Relaxed structures from a DFT study of randomly placed Ca vacancies in Al2Ca (Fd-3m); 5.9 per 100 lattice sites, or 18% of the Ca sites

They can include metastable forms, forms that only their symmetry keeps from distorting, and reference structures, such as a clean host or a free molecule. Many lattices were held, and may come from another functional. Learned potentials proposed many of the starting structures, and made any amorphous part.

A periodic cell (136 Al and 56 Ca atoms), relaxed in PBEsol with the lattice free:
192
Lattice="3.9391 -11.8362 7.8852 -11.8304 -7.8975 -3.9462 7.904 -7.9097 -15.8118" pbc="T T T"
Al -2.946 -14.823 -18.779
Ca -2.069 -17.692 -17.687
Al -0.995 -14.805 -16.788
Al 2.968 -10.891 -16.768
Al -2.927 -18.769 -14.795
Al -0.941 -16.781 -14.778
Al 0.998 -14.811 -14.771
Al -4.929 -12.796 -14.759
Al 2.951 -12.842 -14.789
Al 4.922 -10.909 -14.819
Al 6.881 -8.931 -14.826
Ca -1.97 -13.814 -13.928
Ca -1.961 -21.747 -13.836
Ca 5.927 -13.834 -13.839
Ca 2.086 -17.861 -13.718
Al 0.956 -12.781 -12.897
Al 8.891 -12.833 -12.85
Al -1.015 -10.864 -12.857
Al 1.004 -20.768 -12.845
Al -0.936 -18.762 -12.822
Al -2.901 -16.772 -12.838
Al 4.968 -16.788 -12.842
Al -4.905 -14.798 -12.831
Al 2.988 -14.823 -12.835
Al -6.928 -12.791 -12.827
Al 6.877 -10.887 -12.845
Al 4.92 -8.922 -12.819
Ca -3.919 -19.759 -11.861
Ca 7.897 -15.817 -11.861
Ca 3.825 -11.862 -11.851
Ca 0.007 -23.713 -11.847
Ca 0.099 -15.712 -11.793
Ca -4.042 -11.913 -11.763
Al 2.954 -24.673 -10.893
Al 4.963 -22.708 -10.857
Al -0.956 -20.758 -10.867
Al 1.002 -18.757 -10.85
Al -4.897 -16.761 -10.881
Al -2.907 -14.794 -10.88
Al 4.919 -14.814 -10.858
Al -0.997 -12.809 -10.877
Al 6.9 -12.822 -10.876
Al 0.97 -10.874 -10.865
Al -6.958 -10.79 -10.873
Al 2.963 -16.735 -10.817
Al 2.998 -8.895 -10.825
Al 4.931 -6.892 -10.803
Ca 6.01 -9.789 -9.953
Ca 2.106 -21.714 -9.902
Ca 5.802 -17.789 -9.885
Ca -1.966 -17.749 -9.893
Ca -1.951 -9.867 -9.892
Al 1.012 -24.663 -8.914
Al -0.97 -22.711 -8.89
Al 4.946 -20.766 -8.857
Al -2.968 -20.735 -8.899
Al 2.948 -18.762 -8.901
Al 10.844 -18.792 -8.895
Al -4.935 -18.739 -8.907
Al 0.992 -16.78 -8.909
Al 8.865 -16.829 -8.89
Al -0.957 -14.786 -8.901
Al 6.892 -14.836 -8.921
Al -2.913 -12.797 -8.868
Al 4.945 -12.819 -8.938
Al 2.995 -10.855 -8.899
Al -4.913 -10.848 -8.857
Al 1.008 -8.901 -8.9
Al -0.968 -6.897 -8.917
Ca -7.857 -11.844 -8.019
Ca 0.008 -19.757 -7.918
Ca -3.923 -15.652 -7.918
Ca 0.076 -11.874 -7.867
Ca -3.938 -7.884 -7.909
Ca 7.823 -19.831 -7.83
Ca 3.979 -7.888 -7.771
Al 2.97 -20.738 -6.95
Al -2.942 -18.707 -6.964
Al -0.958 -16.763 -6.974
Al 1.034 -14.785 -6.986
Al 2.968 -12.845 -6.991
Al 4.972 -10.845 -6.964
Al -0.965 -8.883 -6.96
Al 0.979 -22.699 -6.909
Al 4.937 -18.774 -6.943
Al 6.924 -16.838 -6.92
Al -6.875 -14.808 -6.91
Al 8.874 -14.837 -6.927
Al -4.89 -12.807 -6.903
Al -2.905 -10.854 -6.921
Al -8.836 -8.911 -6.918
Al 1.015 -6.901 -6.932
Al 2.963 -4.924 -6.933
Ca 2.068 -17.664 -6.028
Ca 5.827 -13.913 -6.047
Ca -5.833 -17.833 -5.888
Ca -1.941 -5.932 -5.942
Ca -2.064 -21.592 -5.849
Ca 9.956 -17.882 -5.832
Ca -5.815 -9.952 -5.834
Al 0.986 -20.715 -4.962
Al -0.957 -18.699 -4.995
Al 4.957 -16.81 -4.953
Al -2.959 -16.744 -4.985
Al -4.9 -14.792 -4.968
Al 2.934 -14.774 -4.982
Al -6.892 -12.83 -4.971
Al 0.957 -12.826 -4.962
Al -1.007 -10.921 -4.962
Al -2.918 -8.894 -4.964
Al 6.948 -18.755 -4.917
Al -8.852 -10.862 -4.945
Al -10.842 -8.91 -4.937
Al 4.976 -8.862 -4.917
Al -4.927 -6.924 -4.932
Al 2.983 -6.906 -4.929
Al 1.009 -4.963 -4.935
Ca 4.03 -19.811 -4.076
Ca -0.077 -15.725 -4.062
Ca 3.86 -11.755 -4.077
Ca 0.092 -8.014 -4.051
Ca -7.869 -15.793 -3.951
Ca 7.897 -15.775 -3.975
Ca -7.891 -7.891 -3.928
Al -0.981 -20.736 -2.965
Al 0.983 -18.726 -3.023
Al -4.932 -16.775 -2.977
Al 2.965 -16.766 -3.017
Al -2.965 -14.806 -2.997
Al 4.911 -14.797 -3.009
Al -1.012 -12.855 -2.982
Al -8.862 -12.816 -2.965
Al 6.868 -12.824 -3.02
Al 0.957 -10.883 -2.973
Al 2.993 -8.885 -2.958
Al -2.958 -6.941 -2.972
Al -0.975 -4.971 -2.974
Al 1 -2.998 -2.971
Al -6.929 -10.824 -2.932
Al -4.955 -8.864 -2.934
Ca -2.05 -17.853 -2.09
Ca -5.834 -13.727 -2.081
Ca -2.056 -9.964 -2.081
Ca 5.915 -17.779 -1.983
Ca 1.963 -13.821 -2.01
Ca 1.986 -5.934 -2.001
Ca -6 -5.842 -1.865
Al -2.946 -20.743 -0.984
Al -4.921 -18.786 -1.026
Al -6.893 -16.798 -1.007
Al 0.974 -16.77 -1.028
Al -8.867 -14.81 -0.997
Al -1.006 -14.824 -1.021
Al 6.877 -14.762 -1.025
Al -2.956 -12.839 -0.989
Al 4.927 -12.818 -1.032
Al 2.977 -10.86 -1.027
Al -4.95 -10.844 -0.963
Al -6.93 -8.861 -0.951
Al 0.974 -8.905 -1.029
Al -0.984 -6.947 -1.021
Al -2.967 -4.96 -0.989
Ca -3.943 -15.79 -0.015
Ca 4.014 -15.7 0.044
Ca -0.02 -11.851 -0.001
Ca -7.889 -11.829 0.002
Ca -3.956 -7.915 0.005
Ca 0.007 -3.961 0.006
Al -2.952 -18.762 0.971
Al -0.998 -16.78 0.965
Al -6.908 -14.814 0.969
Al 0.984 -14.807 0.976
Al -4.941 -12.844 0.962
Al 2.955 -12.824 0.959
Al -2.951 -10.854 0.966
Al 4.961 -10.887 0.953
Al -0.984 -8.892 0.967
Al 0.99 -6.919 0.975
Ca -5.933 -17.792 1.946
Ca 1.982 -9.881 1.964
Ca -2.052 -13.74 2.063
Al -2.966 -16.767 2.964
Al -4.947 -14.815 2.96
Al 2.95 -14.829 2.953
Al 0.977 -12.84 2.961
Al -1.002 -10.84 2.977
Ca 4.024 -11.944 3.844
Ca -0.018 -15.81 3.938
Al 0.962 -10.876 4.942
Al 2.955 -8.916 4.92
Al -0.994 -12.832 4.974
Ca 1.978 -13.832 5.909

A periodic cell (136 Al and 56 Ca atoms), relaxed in PBEsol with the lattice free:
192
Lattice="7.8976 -11.8408 3.9629 -15.7807 -3.9455 3.9381 -0.0136 -7.8868 -15.8031" pbc="T T T"
Al -0.968 -8.902 -14.777
Ca -5.834 -9.783 -13.932
Al 2.927 -14.817 -12.827
Al 0.973 -12.838 -12.813
Al -8.851 -10.828 -12.84
Al -0.952 -10.832 -12.79
Al -2.925 -8.893 -12.822
Ca -0.027 -15.782 -12.011
Ca -11.754 -11.934 -11.946
Ca -3.865 -11.913 -11.946
Ca 0.1 -7.789 -11.737
Al 0.991 -18.725 -10.923
Al 2.938 -16.772 -10.894
Al -4.965 -16.744 -10.857
Al -10.897 -14.836 -10.871
Al -2.978 -14.807 -10.862
Al 4.916 -14.801 -10.856
Al -8.879 -12.823 -10.884
Al -6.855 -10.822 -10.912
Al -4.911 -8.859 -10.91
Al -2.94 -6.889 -10.875
Al -0.98 -12.831 -10.842
Al 0.989 -10.837 -10.817
Ca -9.895 -17.762 -9.894
Ca 5.849 -17.837 -9.934
Ca -1.982 -17.745 -9.893
Ca -13.822 -13.833 -9.874
Ca 1.936 -13.808 -9.876
Ca -1.95 -9.867 -9.859
Ca -5.997 -13.723 -9.808
Ca -9.791 -9.946 -9.809
Al -2.952 -20.736 -8.879
Al -4.936 -18.735 -8.878
Al 2.958 -18.724 -8.909
Al 0.979 -16.767 -8.931
Al -6.914 -16.73 -8.891
Al -8.902 -14.787 -8.911
Al -0.991 -14.817 -8.923
Al -10.867 -12.849 -8.914
Al -2.986 -12.818 -8.918
Al -12.8 -10.874 -8.903
Al -4.918 -10.826 -8.936
Al -6.896 -8.857 -8.924
Al 2.945 -10.82 -8.843
Al 1.001 -8.891 -8.826
Al -0.969 -6.913 -8.843
Ca -7.909 -19.719 -7.908
Ca 0.011 -19.73 -7.922
Ca -11.83 -15.778 -7.876
Ca 3.946 -15.759 -7.897
Ca -3.946 -7.864 -7.912
Ca -3.88 -15.705 -7.82
Ca -0.101 -11.922 -7.757
Al -6.91 -22.701 -6.901
Al -4.919 -20.741 -6.897
Al -2.966 -18.751 -6.895
Al -0.99 -16.781 -6.927
Al -8.893 -16.737 -6.909
Al 6.88 -16.747 -6.909
Al -6.89 -14.783 -6.893
Al 0.984 -14.809 -6.932
Al -12.803 -12.807 -6.887
Al -4.908 -12.816 -6.906
Al 2.919 -12.786 -6.893
Al -10.894 -10.835 -6.878
Al -2.995 -10.832 -6.918
Al -8.907 -8.86 -6.917
Al -0.969 -8.912 -6.88
Al -6.916 -6.895 -6.937
Al 1.05 -6.906 -6.924
Ca -9.839 -13.668 -5.953
Ca -6 -9.946 -6.031
Ca -5.917 -17.76 -5.916
Ca 1.972 -17.735 -5.932
Ca 5.821 -13.731 -5.817
Ca 2.025 -9.803 -5.845
Ca -1.869 -6.021 -5.826
Al -6.934 -20.706 -4.962
Al -4.933 -6.905 -4.958
Al -8.914 -18.729 -4.948
Al -1 -18.75 -4.937
Al -2.983 -16.792 -4.915
Al 4.951 -16.755 -4.909
Al -10.866 -16.733 -4.918
Al -4.922 -14.803 -4.915
Al 2.925 -14.78 -4.919
Al -6.884 -12.827 -4.933
Al 1.007 -12.772 -4.899
Al -8.891 -10.818 -4.949
Al -0.944 -10.761 -4.852
Al -10.87 -8.868 -4.93
Al -2.976 -8.901 -4.949
Al 1.014 -4.908 -4.944
Al -0.984 -2.994 -4.918
Ca -7.925 -15.77 -3.952
Ca -0.086 -15.657 -4.038
Ca -3.806 -11.844 -3.978
Ca -15.718 -7.969 -4.027
Ca -7.88 -7.881 -3.978
Ca -3.949 -3.942 -3.966
Ca -4.038 -19.825 -3.86
Al -6.942 -18.73 -2.969
Al -4.946 -16.793 -2.952
Al 2.951 -16.742 -2.956
Al -10.844 -14.751 -2.967
Al -2.971 -14.788 -2.956
Al -8.859 -12.819 -2.98
Al -6.879 -10.851 -3
Al -12.8 -8.856 -2.956
Al -4.909 -8.887 -2.994
Al -10.841 -6.901 -2.952
Al -2.965 -6.925 -2.955
Al -8.868 -4.901 -2.968
Al 4.948 -14.823 -2.916
Al -0.949 -12.74 -2.919
Al 0.997 -10.796 -2.912
Al 2.941 -8.88 -2.941
Al -1.011 -4.935 -2.927
Ca -1.978 -17.733 -1.983
Ca -5.895 -13.814 -1.983
Ca 1.986 -13.69 -1.978
Ca -9.921 -9.915 -2.049
Ca 1.891 -5.99 -2.049
Ca -5.918 -5.927 -1.97
Ca -2.062 -1.907 -1.864
Al -4.932 -18.751 -0.964
Al -6.934 -16.795 -0.977
Al 0.992 -16.731 -1.007
Al -8.873 -14.791 -0.995
Al -0.973 -14.758 -1.02
Al -10.849 -12.828 -1.001
Al -2.942 -12.801 -1.011
Al -12.817 -10.835 -1.004
Al -4.894 -10.848 -1.008
Al -6.871 -8.896 -1.013
Al 0.962 -8.896 -1.006
Al -0.988 -6.969 -1.049
Al -8.862 -6.925 -1.011
Al -10.853 -4.908 -1.004
Al -2.995 -4.919 -1.001
Al -4.971 -2.965 -1.013
Al 4.918 -12.856 -0.943
Al 2.905 -10.858 -0.916
Ca -3.949 -15.773 0.008
Ca -7.904 -11.856 -0.021
Ca -3.812 -7.879 0
Ca 3.86 -7.987 0.067
Ca -11.746 -7.818 0.085
Ca -0.112 -4.059 0.091
Ca -7.974 -4.02 0.073
Al -0.946 -8.957 0.919
Al 0.961 -6.946 0.941
Al -8.871 -16.804 1.011
Al -6.926 -14.8 0.988
Al 0.995 -14.788 0.986
Al -4.921 -12.81 0.976
Al 2.935 -12.812 1.002
Al -10.879 -10.87 0.975
Al 4.89 -10.866 1.013
Al -2.94 -10.835 0.97
Al -8.872 -8.904 0.958
Al -14.805 -6.924 1.004
Al -6.874 -6.931 0.964
Al 2.91 -4.985 0.987
Al -12.84 -4.926 0.973
Al -4.942 -4.928 0.968
Al -2.954 -2.967 0.995
Ca -9.968 -13.91 1.898
Ca -1.896 -13.727 1.895
Ca -5.905 -17.758 1.992
Ca -5.914 -9.85 1.959
Al 1.005 -12.806 2.943
Al -8.908 -10.861 2.949
Al -0.956 -10.838 2.924
Al -4.935 -14.783 2.956
Al -6.923 -12.827 2.95
Al 6.905 -10.852 2.976
Al -10.892 -8.927 2.963
Al -2.958 -8.883 2.951
Al 4.919 -8.903 2.973
Al -12.867 -6.956 2.973
Al -4.942 -6.919 2.958
Al -14.809 -4.954 2.97
Al -6.859 -4.919 2.966
Ca -3.946 -11.838 3.948
Ca -7.988 -7.805 3.861
Ca -7.924 -15.799 3.96
Al -2.954 -14.778 4.919
Al -8.904 -12.841 4.925
Al -0.955 -12.832 4.912
Al -6.924 -10.839 4.928
Ca -5.907 -13.822 5.937

A periodic cell (136 Al and 56 Ca atoms), relaxed in PBEsol with the lattice free:
192
Lattice="0.0356 15.7978 0.0076 3.946 -3.9482 -15.7861 -15.7958 -3.987 -3.9399" pbc="T T T"
Al -8.915 -4.946 -18.771
Al -10.92 -6.955 -18.736
Al -10.841 0.923 -18.716
Al -8.851 2.953 -18.719
Ca -5.902 1.972 -17.767
Ca -9.85 5.884 -17.761
Ca -6.035 -5.844 -17.681
Ca -9.789 -2.087 -17.696
Al -10.89 -4.986 -16.801
Al -2.983 -4.951 -16.776
Al -4.95 -2.956 -16.774
Al -6.904 -0.999 -16.776
Al -8.872 0.939 -16.757
Al -10.834 2.918 -16.755
Al -6.886 6.91 -16.753
Al -8.884 8.846 -16.787
Al -0.944 8.862 -16.789
Al -0.994 0.959 -16.719
Al -2.919 2.946 -16.739
Al -4.904 4.928 -16.747
Ca 0.102 3.845 -15.852
Ca -0.017 -3.971 -15.761
Ca -11.841 -0.057 -15.772
Ca -3.954 -0.024 -15.76
Ca -11.822 7.852 -15.754
Ca -3.925 7.882 -15.78
Ca -7.866 3.92 -15.75
Al -12.793 -4.992 -14.752
Al -4.956 -4.955 -14.779
Al -10.894 -3.007 -14.77
Al -2.994 -2.977 -14.788
Al -8.912 -1.035 -14.776
Al -1.015 -1.013 -14.772
Al -6.894 0.943 -14.797
Al 0.998 0.964 -14.785
Al -4.897 2.924 -14.788
Al 3.017 2.939 -14.795
Al -2.897 4.909 -14.796
Al -8.858 6.881 -14.776
Al -0.932 6.882 -14.818
Al -6.861 8.836 -14.765
Al 1.039 8.86 -14.808
Al 2.983 10.843 -14.782
Al -12.811 2.911 -14.747
Al -10.851 4.881 -14.747
Ca -9.743 9.922 -13.886
Ca -6.071 -2.016 -13.817
Ca 2.021 5.912 -13.834
Ca -1.939 9.852 -13.806
Ca 1.885 -1.901 -13.717
Ca -9.791 1.856 -13.717
Ca -1.945 1.953 -13.672
Ca -5.795 5.807 -13.702
Al 2.995 0.98 -12.852
Al -6.902 -4.964 -12.812
Al -8.921 -2.953 -12.755
Al -1.004 -2.976 -12.806
Al -10.892 -1.057 -12.824
Al -2.973 -1.006 -12.805
Al -12.807 0.915 -12.83
Al -4.922 0.95 -12.84
Al -6.885 2.918 -12.834
Al 1.01 2.944 -12.847
Al -8.864 4.878 -12.794
Al -0.943 4.906 -12.84
Al -10.848 6.858 -12.804
Al -2.908 6.894 -12.835
Al -12.765 8.842 -12.783
Al -4.895 8.842 -12.808
Al 2.995 8.872 -12.808
Al 1.022 10.861 -12.786
Ca -3.951 -3.948 -11.839
Ca -7.873 7.858 -11.837
Ca 0.028 7.883 -11.837
Ca -11.84 -4.009 -11.732
Ca -11.918 3.803 -11.749
Al -6.922 -2.957 -10.867
Al -4.93 -0.995 -10.856
Al -8.863 10.833 -10.867
Al 1.021 -2.969 -10.813
Al -12.81 -1.055 -10.849
Al -10.826 0.885 -10.842
Al -2.942 0.954 -10.816
Al -8.883 2.916 -10.831
Al -0.972 2.939 -10.814
Al -6.903 4.908 -10.82
Al 0.988 4.908 -10.839
Al -12.855 6.871 -10.815
Al -4.917 6.91 -10.807
Al -10.848 8.849 -10.836
Al -2.936 8.859 -10.825
Al -0.959 10.858 -10.823
Ca -5.91 1.969 -9.986
Ca -1.826 -1.982 -9.857
Ca 1.898 1.87 -9.932
Ca -2.031 5.842 -9.922
Ca -9.893 5.894 -9.845
Ca -5.907 9.871 -9.843
Ca 1.932 9.927 -9.752
Al -12.807 -2.997 -8.858
Al -4.929 -2.947 -8.893
Al -6.908 -0.974 -8.915
Al -8.887 0.958 -8.888
Al -10.852 2.911 -8.86
Al -2.945 2.953 -8.855
Al -12.839 4.899 -8.855
Al -4.925 4.937 -8.858
Al -6.893 6.914 -8.853
Al 0.978 6.92 -8.885
Al -8.894 8.879 -8.867
Al -0.985 8.88 -8.874
Al -2.902 10.875 -8.862
Al 1.042 -1.036 -8.805
Al -0.975 0.975 -8.842
Al -10.85 10.81 -8.846
Ca -7.949 11.94 -7.989
Ca -11.882 -0.079 -7.947
Ca -3.933 0.007 -7.908
Ca -7.867 3.939 -7.894
Ca -11.97 7.859 -7.874
Ca 0.092 4.02 -7.836
Ca -3.861 7.98 -7.816
Al -10.872 -2.973 -6.912
Al -8.896 -0.974 -6.929
Al -0.95 -1.001 -6.908
Al -14.802 0.955 -6.94
Al -6.888 0.992 -6.926
Al 1.015 0.985 -6.904
Al -12.837 2.917 -6.939
Al -4.908 2.967 -6.907
Al -10.857 4.924 -6.913
Al -2.922 4.955 -6.888
Al -8.89 6.917 -6.908
Al -0.96 6.93 -6.903
Al -14.806 8.868 -6.922
Al -6.888 8.902 -6.906
Al 0.959 8.904 -6.89
Al -12.794 10.814 -6.892
Al -4.912 10.893 -6.93
Al -2.878 12.842 -6.927
Ca -5.924 -1.977 -5.933
Ca -9.885 1.973 -5.931
Ca -1.937 1.988 -5.888
Ca -5.889 5.931 -5.891
Ca -9.853 9.878 -5.918
Al -12.84 0.976 -4.954
Al 0.953 10.863 -4.982
Al -0.921 12.843 -4.961
Al -8.92 -2.947 -4.947
Al -10.873 -0.97 -4.941
Al -2.931 -0.998 -4.937
Al -4.911 0.99 -4.93
Al -14.8 2.902 -4.949
Al 1.012 2.945 -4.931
Al -6.883 2.967 -4.924
Al -8.887 4.934 -4.939
Al -0.952 4.951 -4.921
Al -10.85 6.921 -4.929
Al -2.933 6.925 -4.913
Al -12.8 8.888 -4.924
Al -4.93 8.885 -4.927
Al -14.799 10.803 -4.927
Al -6.885 10.883 -4.944
Ca -11.912 4.019 -4.015
Ca -15.675 7.761 -4.027
Ca 0.021 7.895 -3.956
Ca -3.836 11.771 -4.043
Ca -11.905 11.928 -4.009
Ca -7.894 -0.001 -3.946
Ca 0.128 -0.004 -3.95
Ca -7.881 7.909 -3.933
Ca -3.85 4.028 -3.838
Al -4.921 -1.002 -2.975
Al -10.85 1.006 -2.987
Al -2.927 0.986 -2.96
Al -0.948 2.938 -2.973
Al -8.88 2.969 -2.973
Al -4.929 6.918 -2.955
Al -2.917 8.861 -2.981
Al -0.934 10.837 -2.999
Al -8.878 10.886 -2.953
Al -6.885 12.835 -2.963
Al -6.875 4.933 -2.949
Al -10.832 8.897 -2.947
Ca -5.899 1.968 -1.976
Ca -5.865 9.868 -1.982
Ca -1.932 13.807 -1.973
Al -0.992 0.982 -0.974
Al -0.927 8.848 -1.007
Al -2.895 10.827 -1.016
Al -2.955 2.939 -0.942
Ca 0 3.933 -0.116
